Relaxed structures from a DFT study of gaseous HfCl2I; name: dichloroiodohafnium

They can include metastable forms and fragments. An ion may have rearranged or come apart. Learned potentials proposed many of the starting structures.

The neutral form of HfCl2I (2 Cl, 1 Hf and 1 I atoms, doublet), relaxed in ωB97X-D3(BJ):
4
pbc="F F F"
Hf -0.052 -0.055 -0.023
Cl 0.466 -2.317 0.094
Cl -2.168 0.599 -0.727
I 1.755 1.772 0.655

The cation of HfCl2I (2 Cl, 1 Hf and 1 I atoms, charge +1, singlet), relaxed in ωB97X-D3(BJ):
4
pbc="F F F"
Hf -0.233 -0.081 0.477
Cl 0.498 -2.138 -0.09
Cl -1.951 0.582 -0.827
I 1.686 1.638 0.44

The anion of HfCl2I (2 Cl, 1 Hf and 1 I atoms, charge -1, singlet), relaxed in ωB97X-D3(BJ):
4
pbc="F F F"
Hf -0.029 -0.044 -0.015
Cl 0.433 -2.371 0.102
Cl -2.228 0.553 -0.686
I 1.823 1.862 0.599
